Relaxed surfaces of Ba4Mg2Cd2SbAs3F4 (Cmm2)

Miller indices refer to the conventional cell with roughly a = 8.9 Å, b = 8.9 Å, c = 9.7 Å. A slab's termination, or an adsorbate's site, needn't be the most stable one. Unless it was free, the lattice is the bulk crystal's, which may come from another functional.

A (101) slab (12 As, 16 Ba, 8 Cd, 16 F, 8 Mg and 4 Sb atoms), relaxed in r2SCAN with the first 32 atoms held:
64
Lattice="8.8973 0 0 0 13.1769 0 0 0 27.3521" pbc="T T F"
Cd 2.198 0.514 11.182
Cd 6.7 0.514 11.182
F 2.237 7.16 11.235
F 6.661 7.16 11.235
As 2.224 10.993 11.73
As 6.673 10.993 11.73
Ba 2.224 4.586 11.897
Ba 6.673 4.586 11.897
Ba 0 8.231 12.219
Ba 4.449 8.236 12.224
As 0 1.72 12.29
Sb 4.449 1.814 12.376
Mg 0 12.218 12.775
F 0 5.645 12.887
F 4.449 5.663 12.868
Mg 4.449 12.138 12.862
F 2.212 4.145 14.518
F 6.685 4.145 14.518
Cd 2.251 10.676 14.465
Cd 6.646 10.676 14.465
As 2.224 7.978 15.012
As 6.673 7.978 15.012
Ba 2.224 1.571 15.179
Ba 6.673 1.571 15.179
Ba 0 5.221 15.506
Ba 4.449 5.215 15.501
As 4.449 11.882 15.573
Sb 0 11.975 15.659
Mg 0 9.122 16.144
Mg 4.449 9.202 16.057
F 0 2.647 16.15
F 4.449 2.63 16.17
F 2.232 10.044 8.065
F 6.665 10.044 8.065
Cd 2.308 3.457 8.163
Cd 6.589 3.457 8.163
As 2.228 0.78 8.469
As 6.669 0.78 8.469
Ba 2.252 7.549 8.707
Ba 6.646 7.549 8.707
Sb 0 4.864 8.774
Ba 0 11.238 8.91
Ba 4.449 11.266 8.937
As 4.449 4.782 8.958
Mg 0 1.91 9.487
Mg 4.449 1.934 9.452
F 0 8.616 9.52
F 4.449 8.621 9.544
Cd 2.225 7.718 17.776
Cd 6.673 7.718 17.776
F 2.232 1.178 17.86
F 6.665 1.178 17.86
As 2.214 4.954 18.513
As 6.684 4.954 18.513
Ba 2.219 11.716 18.486
Ba 6.678 11.716 18.486
Ba 0 2.274 18.662
Ba 4.449 2.286 18.676
As 0 8.87 18.82
Sb 4.449 8.952 19.071
Mg 0 6.249 19.211
Mg 4.449 6.143 19.253
F 4.449 12.954 19.301
F 0 12.94 19.363

A (100) slab (9 As, 12 Ba, 6 Cd, 12 F, 6 Mg and 3 Sb atoms), relaxed in r2SCAN:
48
Lattice="8.8973 0 0 0 9.7036 0 0 0 29.198" pbc="T T F"
As 2.853 2.949 7.889
F 0.261 0.116 8.009
Ba 2.039 8.299 8.048
Mg 4.423 4.782 8.22
Cd 2.122 4.546 9.949
Sb 0.01 6.429 9.985
Ba 0.035 1.458 10.084
As 4.332 6.524 10.109
F 2.271 9.626 10.183
F 6.663 0.299 10.348
Cd 6.588 5.094 10.327
Ba 4.42 1.458 10.39
As 6.621 3.264 12.334
Mg 4.314 4.799 12.292
Ba 6.693 8.322 12.32
F 0.013 0.042 12.361
As 2.193 3.138 12.398
Mg 0.031 4.807 12.379
Ba 2.141 8.191 12.42
F 4.388 9.625 12.476
F 6.685 0.046 14.599
Ba 4.393 1.456 14.599
Ba 8.886 1.5 14.599
Cd 2.172 4.752 14.599
Cd 6.676 4.849 14.599
As 8.892 6.424 14.599
Sb 4.415 6.564 14.599
F 2.144 9.694 14.599
F 4.388 9.625 16.722
F 0.013 0.042 16.837
As 2.193 3.138 16.8
Mg 0.031 4.807 16.819
Ba 2.141 8.191 16.778
As 6.621 3.264 16.864
Mg 4.314 4.799 16.906
Ba 6.693 8.322 16.878
F 6.663 0.299 18.85
Ba 4.42 1.458 18.808
Cd 6.588 5.094 18.871
F 2.271 9.626 19.015
Ba 0.035 1.458 19.114
As 4.332 6.524 19.089
Cd 2.122 4.546 19.249
Sb 0.01 6.429 19.213
Mg 4.423 4.782 20.978
F 0.261 0.116 21.189
Ba 2.039 8.299 21.15
As 2.853 2.949 21.309

A (011) slab (12 As, 16 Ba, 8 Cd, 16 F, 8 Mg and 4 Sb atoms), relaxed in r2SCAN with the first 32 atoms held:
64
Lattice="8.9145 0 0 0 13.1652 0 0 0 27.3436" pbc="T T F"
Mg 2.17 0.521 11.179
Mg 6.745 0.521 11.179
F 2.242 7.168 11.238
F 6.673 7.168 11.238
As 2.229 10.997 11.731
As 6.686 10.997 11.731
Ba 2.229 4.596 11.898
Ba 6.686 4.596 11.898
Ba 0 8.238 12.219
Ba 4.457 8.244 12.225
As 0 1.733 12.291
Sb 4.457 1.827 12.377
Cd 0 12.206 12.804
Cd 4.457 12.17 12.843
F 0 5.655 12.886
F 4.457 5.672 12.868
F 2.216 4.161 14.517
F 6.699 4.161 14.517
Mg 2.288 10.679 14.458
Mg 6.627 10.679 14.458
As 2.229 7.99 15.01
As 6.686 7.99 15.01
Ba 2.229 1.59 15.177
Ba 6.686 1.59 15.177
Ba 0 5.237 15.504
Ba 4.457 5.231 15.498
As 4.457 11.892 15.57
Sb 0 11.986 15.656
F 0 2.665 16.147
Cd 0 9.164 16.122
Cd 4.457 9.2 16.083
F 4.457 2.649 16.165
Mg 2.338 3.425 8.079
Mg 6.576 3.425 8.079
F 2.236 10.036 8.057
F 6.679 10.036 8.057
As 2.231 0.796 8.487
As 6.683 0.796 8.487
Sb 0 4.831 8.686
Ba 2.254 7.545 8.714
Ba 6.66 7.545 8.714
As 4.457 4.763 8.827
Ba 0 11.245 8.906
Ba 4.457 11.271 8.932
Cd 0 1.989 9.519
Cd 4.457 1.969 9.52
F 0 8.621 9.531
F 4.457 8.625 9.553
Mg 2.191 7.752 17.794
Mg 6.724 7.752 17.794
F 2.237 1.209 17.87
F 6.677 1.209 17.87
As 2.219 4.953 18.387
As 6.695 4.953 18.387
Ba 2.225 11.737 18.477
Ba 6.689 11.737 18.477
Ba 0 2.297 18.661
Ba 4.457 2.315 18.678
As 0 8.896 18.825
Sb 4.457 8.981 19.04
Cd 0 6.226 19.158
Cd 4.457 6.165 19.169
F 0 12.95 19.343
F 4.457 12.965 19.284

A (112) slab (9 As, 12 Ba, 6 Cd, 12 F, 6 Mg and 3 Sb atoms), relaxed in r2SCAN with the first 16 atoms held:
48
Lattice="6.2974 0 0 0.0244 15.8994 0 0 0 26.0645" pbc="T T F"
As 6.304 10.355 11.743
Ba 6.291 2.556 11.939
F 1.58 4.68 12.13
F 4.711 4.681 12.132
Cd 1.602 12.574 12.075
Mg 4.69 12.551 12.082
Ba 6.297 6.821 12.315
Sb 6.31 14.913 12.5
As 3.149 7.861 13.665
Ba 3.137 0.062 13.86
F 1.574 2.201 14.042
F 4.705 2.2 14.042
Mg 1.619 10.123 13.953
Cd 4.707 10.11 13.973
Ba 3.143 4.332 14.243
As 3.155 12.341 14.321
As 0.03 15.39 7.926
Ba 6.301 7.644 8.232
Mg 4.814 1.654 8.348
Sb 6.226 4.087 8.304
F 1.467 9.688 8.344
F 4.838 9.683 8.328
Cd 1.418 1.754 8.441
Ba 6.302 11.832 8.647
As 3.171 12.816 9.855
Ba 3.133 4.909 10.039
Mg 1.671 15.081 10.017
F 1.633 7.167 10.11
F 4.666 7.166 10.113
Cd 4.74 15.062 10.079
Ba 3.156 9.389 10.345
As 3.166 1.448 10.454
As 6.298 5.335 15.614
Ba 6.306 13.41 15.813
Mg 4.696 7.546 16.022
Cd 1.621 7.571 15.968
F 1.535 15.626 16.049
Ba 6.277 1.971 16.106
F 4.782 15.63 16.06
Sb 6.303 9.9 16.379
Ba 3.15 11.03 17.503
As 3.052 2.807 17.567
Cd 4.549 4.974 17.657
Mg 1.682 5.051 17.715
F 1.713 13.2 17.819
F 4.59 13.191 17.802
Ba 3.155 15.274 17.946
As 3.138 7.207 18.171

A (100) slab (18 As, 24 Ba, 12 Cd, 24 F, 12 Mg and 6 Sb atoms), relaxed in r2SCAN:
96
Lattice="8.8973 0 0 0 19.4073 0 0 0 29.1718" pbc="T T F"
Sb 0 6.05 7.398
As 4.449 6.271 8.04
F 2.204 0.181 8.126
F 6.694 0.181 8.126
Cd 2.314 4.843 8.112
Cd 6.583 4.843 8.112
Ba 4.449 1.508 8.279
Ba 0 1.63 8.254
Ba 2.246 8.268 9.943
Ba 6.651 8.268 9.943
As 2.21 13.067 10.045
As 6.687 13.067 10.045
Mg 0 4.816 10.14
F 0 9.441 10.122
F 4.449 9.519 10.121
Mg 4.449 14.265 10.142
As 2.236 3.067 10.25
As 6.661 3.067 10.25
Mg 4.449 4.753 10.207
Mg 0 14.341 10.204
F 4.449 19.357 10.236
F 0 0.032 10.254
Ba 2.175 18.062 10.365
Ba 6.722 18.062 10.365
Ba 0 11.15 12.065
Ba 4.449 11.15 12.114
F 2.214 9.69 12.194
F 6.683 9.69 12.194
As 0 16.241 12.234
As 0 6.403 12.328
Cd 2.201 14.516 12.295
Cd 6.697 14.516 12.295
Sb 4.449 16.344 12.322
Cd 2.193 4.786 12.416
Cd 6.704 4.786 12.416
Sb 4.449 6.552 12.409
F 2.204 0.063 12.496
F 6.693 0.063 12.496
Ba 4.449 1.532 12.589
Ba 0 1.559 12.584
Ba 2.208 8.307 14.449
Ba 6.689 8.307 14.449
F 0 9.764 14.398
F 4.449 9.753 14.448
Mg 0 14.537 14.428
As 2.219 12.925 14.525
As 6.678 12.925 14.525
As 2.23 3.221 14.647
As 6.668 3.221 14.647
Mg 0 4.808 14.594
Mg 4.449 14.511 14.577
F 0 0.049 14.724
Mg 4.449 4.834 14.744
Ba 2.24 18.01 14.723
Ba 6.657 18.01 14.723
F 4.449 0.06 14.774
Ba 0 11.235 16.582
Ba 4.449 11.262 16.588
F 2.244 9.766 16.676
F 6.653 9.766 16.676
Sb 0 6.64 16.85
Cd 2.255 14.489 16.756
Cd 6.642 14.489 16.756
As 4.449 16.107 16.844
Sb 0 16.255 16.762
Cd 2.248 4.812 16.877
Cd 6.649 4.812 16.877
As 4.449 6.537 16.937
F 2.234 19.394 16.978
F 6.663 19.394 16.978
Ba 0 1.447 17.058
Ba 4.449 1.446 17.107
Ba 2.273 8.358 18.807
Ba 6.624 8.358 18.807
F 0 9.653 18.936
F 4.449 9.735 18.918
As 2.213 12.771 18.922
As 6.685 12.771 18.922
Mg 0 4.561 19.03
Mg 4.449 4.637 18.968
Mg 0 14.457 18.965
Mg 4.449 14.519 19.032
F 4.449 19.145 19.049
As 2.238 3.364 19.126
As 6.659 3.364 19.126
F 0 19.222 19.051
Ba 2.202 17.972 19.228
Ba 6.695 17.972 19.228
Ba 0 11.211 20.893
Ba 4.449 11.333 20.918
F 2.245 9.884 21.046
F 6.652 9.884 21.046
Cd 2.134 14.546 21.06
Cd 6.763 14.546 21.06
As 0 15.975 21.132
Sb 4.449 15.754 21.774

A (010) slab (18 As, 24 Ba, 12 Cd, 24 F, 12 Mg and 6 Sb atoms), relaxed in r2SCAN:
96
Lattice="8.9145 0 0 0 19.4073 0 0 0 29.1459" pbc="T T F"
Sb 4.457 6.011 7.456
As 0 6.22 7.951
F 2.248 0.19 8.136
F 6.666 0.19 8.136
Mg 2.11 4.879 8.136
Mg 6.804 4.879 8.136
Ba 0 1.509 8.309
Ba 4.457 1.642 8.275
Ba 2.21 8.287 9.927
Ba 6.704 8.287 9.927
Cd 4.457 4.915 10.12
F 4.457 9.432 10.138
F 0 9.505 10.127
As 2.243 12.962 10.103
As 6.672 12.962 10.103
As 2.224 3.115 10.229
As 6.691 3.115 10.229
Cd 0 4.811 10.234
Cd 0 14.24 10.159
Cd 4.457 14.311 10.154
F 0 19.345 10.242
F 4.457 0.03 10.256
Ba 2.282 18.041 10.346
Ba 6.632 18.041 10.346
Ba 0 11.131 12.135
Ba 4.457 11.136 12.097
F 2.238 9.679 12.203
F 6.677 9.679 12.203
As 4.457 16.237 12.23
Mg 2.288 14.513 12.272
Mg 6.626 14.513 12.272
Sb 0 16.332 12.298
Mg 2.29 4.803 12.413
Mg 6.624 4.803 12.413
As 4.457 6.418 12.368
Sb 0 6.576 12.409
F 2.248 0.069 12.458
F 6.666 0.069 12.458
Ba 0 1.547 12.555
Ba 4.457 1.568 12.558
F 4.457 9.765 14.42
Ba 2.247 8.311 14.46
Ba 6.667 8.311 14.46
F 0 9.751 14.462
As 2.241 12.926 14.52
As 6.673 12.926 14.52
Cd 0 14.512 14.524
Cd 4.457 14.558 14.45
As 2.216 3.223 14.626
As 6.699 3.223 14.626
Cd 4.457 4.808 14.622
F 4.457 0.047 14.684
F 0 0.061 14.726
Cd 0 4.855 14.695
Ba 2.21 18.014 14.686
Ba 6.705 18.014 14.686
Ba 0 11.272 16.588
Ba 4.457 11.25 16.591
F 2.209 9.773 16.688
F 6.706 9.773 16.688
Mg 2.167 14.507 16.733
Mg 6.748 14.507 16.733
Sb 4.457 16.28 16.737
Sb 4.457 6.628 16.847
As 0 16.121 16.778
Mg 2.169 4.809 16.873
Mg 6.746 4.809 16.873
As 0 6.534 16.916
F 2.219 19.382 16.943
F 6.695 19.382 16.943
Ba 0 1.432 17.049
Ba 4.457 1.428 17.011
Ba 2.175 8.338 18.8
Ba 6.74 8.338 18.8
F 4.457 9.641 18.904
F 0 9.733 18.89
As 2.233 12.818 18.917
As 6.681 12.818 18.917
Cd 4.457 14.514 18.912
As 2.214 3.258 19.043
As 6.7 3.258 19.043
Cd 4.457 4.537 18.987
Cd 0 4.607 18.992
Cd 0 14.619 19.026
F 0 19.136 19.008
F 4.457 19.208 19.019
Ba 2.247 17.99 19.218
Ba 6.667 17.99 19.218
Ba 4.457 11.212 20.837
Ba 0 11.345 20.87
F 2.209 9.893 21.01
F 6.706 9.893 21.01
Mg 2.347 14.583 21.009
Mg 6.568 14.583 21.009
As 4.457 15.924 21.194
Sb 0 15.714 21.69
